Tetragonal ZrIr2Si3 from first principles

This crystal was modelled from ZrNi2Si3 (I4/mmm; itself a constructed crystal) by replacing Ni by Pd, then replacing Pd by Ir.

Method
r2SCAN: meta-GGA DFT (VASP), gave the structure
PBEsol: plane-wave DFT (VASP), relaxed for itself
SevenNet-l3i5: machine-learned potential, relaxed for itself

Computing times, on virtual CPUs of a shared AMD EPYC server
Method | k-points | One run
r2SCAN (VASP) | 8×8×8 | 2.9 min on 12 CPUs
PBEsol (VASP) | 8×8×8 | 2.4 min on 4 CPUs
M11-L (VASP) | 8×8×8 | 13 min on 12 CPUs
SevenNet-l3i5 | n/a | 1.3 s on 1 CPU
One run is the wall time to compute the 12-atom cell from scratch, at fixed geometry with those k-points, plus any analysis of its bands, orbitals and charges, which differs between methods.

The density of states is a broadened average over interpolated bands, and can be 20% or more from the value at the Fermi level itself.

Structure
The crystal is tetragonal (I4/mmm). Its primitive cell in extended XYZ format, in Å:
12
Lattice="0 -3.9966 0 -3.9966 0 0 1.9983 -1.9983 -12.0784" pbc="T T T"
Si -1.998 -1.998 -4.691
Si 0 -3.997 -7.387
Si -1.998 -3.997 -10.909
Si 0 -1.998 -1.169
Si 0 -1.998 -10.909
Si -1.998 -3.997 -1.169
Ir -1.998 -3.997 -6.039
Ir 0 -1.998 -6.039
Ir -1.998 -1.998 -2.377
Ir 0 -3.997 -9.702
Zr -1.998 -1.998 -8.405
Zr 0 -3.997 -3.674

Properties
Method | Formation energy (eV/atom) | Volume per atom (Å³) | Density of states within 0.4 eV of E_F (states/eV per atom)
r2SCAN | −0.851 | 16.08 | 0.42
PBEsol | −0.839 | 15.88 | 0.47
SevenNet-l3i5 | −0.748 | 16.46 | n/a

It has no band gap in r2SCAN, and the states at the Fermi level are mainly Zr d and Ir d.

Stability
At 0 K, SevenNet-l3i5 finds it unstable, with imaginary vibration at the zone centre (down to 80i cm⁻¹).